Relaxed structures: Pmc21 AlInN2(010) [wurtzite (10-10)] on R-3c Al2O3(01-12)

3 cells of AlInN2(010) on 2 of Al2O3(01-12), with [001] along [01-1-1]; the film is strained by −3.7% and −4.7% in the plane and +3.4% along its normal. The learned potential PET-MAD placed the film on the substrate, for up to three pairs of terminations. DFT then relaxed up to 6 Å on each side of the interface, with the rest of the substrate held and the rest of the film rigid, and the same atoms of each slab alone.

The strained slab of Pmc21 AlInN2(010) [wurtzite (10-10)] alone (24 Al, 24 In and 48 N atoms), relaxed in r2SCAN+rVV10:
96
Lattice="0 5.1145 0 -9.4981 0 0 0 0 35.84" pbc="T T F"
N -7.056 1.493 7.087
N -3.89 1.493 7.087
N -0.724 1.493 7.087
In -7.056 3.542 7.16
In -3.89 3.542 7.16
In -0.724 3.542 7.16
Al -8.639 1.083 7.973
Al -5.473 1.083 7.973
Al -2.307 1.083 7.973
N -8.639 4.367 8.233
N -5.473 4.367 8.233
N -2.307 4.367 8.233
N -8.638 1.795 9.739
N -5.472 1.795 9.739
N -2.306 1.795 9.739
Al -8.638 3.623 9.956
Al -5.472 3.623 9.956
Al -2.306 3.623 9.956
In -7.055 1.12 10.937
In -3.889 1.12 10.937
In -0.723 1.12 10.937
N -7.055 4.088 10.871
N -3.889 4.089 10.871
N -0.723 4.089 10.871
In -7.054 3.668 12.977
In -3.888 3.668 12.977
In -0.722 3.668 12.977
N -7.054 1.527 13.061
N -3.888 1.527 13.061
N -0.722 1.527 13.061
Al -8.637 1.077 13.999
Al -5.471 1.077 13.999
Al -2.305 1.077 13.999
N -8.637 4.358 14.174
N -5.471 4.358 14.174
N -2.304 4.358 14.174
N -8.637 1.8 15.707
N -5.471 1.8 15.707
N -2.305 1.8 15.707
Al -8.637 3.634 15.883
Al -5.471 3.634 15.883
Al -2.305 3.634 15.883
N -7.054 4.084 16.82
N -3.888 4.084 16.82
N -0.722 4.084 16.82
In -7.054 1.111 16.904
In -3.888 1.111 16.904
In -0.722 1.111 16.904
In -7.054 3.668 18.936
In -3.888 3.668 18.936
In -0.722 3.668 18.936
N -7.054 1.527 19.02
N -3.888 1.527 19.02
N -0.722 1.527 19.02
Al -8.637 1.077 19.958
Al -5.471 1.077 19.958
Al -2.305 1.077 19.958
N -8.637 4.358 20.133
N -5.471 4.358 20.133
N -2.304 4.358 20.133
N -8.637 1.8 21.667
N -5.471 1.8 21.667
N -2.305 1.8 21.667
Al -8.637 3.634 21.842
Al -5.471 3.634 21.842
Al -2.305 3.634 21.842
N -7.054 4.084 22.779
N -3.888 4.084 22.779
N -0.722 4.084 22.779
In -7.054 1.111 22.864
In -3.888 1.111 22.864
In -0.722 1.111 22.864
In -7.055 3.676 24.893
In -3.889 3.676 24.893
In -0.723 3.676 24.893
N -7.056 1.535 24.963
N -3.89 1.535 24.963
N -0.724 1.535 24.963
Al -8.639 1.063 25.869
Al -5.473 1.063 25.869
Al -2.307 1.063 25.869
N -8.639 4.348 26.09
N -5.472 4.348 26.09
N -2.306 4.348 26.09
N -8.641 1.802 27.597
N -5.475 1.802 27.597
N -2.309 1.802 27.597
Al -8.637 3.636 27.851
Al -5.471 3.636 27.851
Al -2.305 3.636 27.851
In -7.057 0.975 28.665
In -3.891 0.975 28.665
In -0.725 0.975 28.665
N -7.055 4.043 28.746
N -3.889 4.043 28.746
N -0.723 4.043 28.746
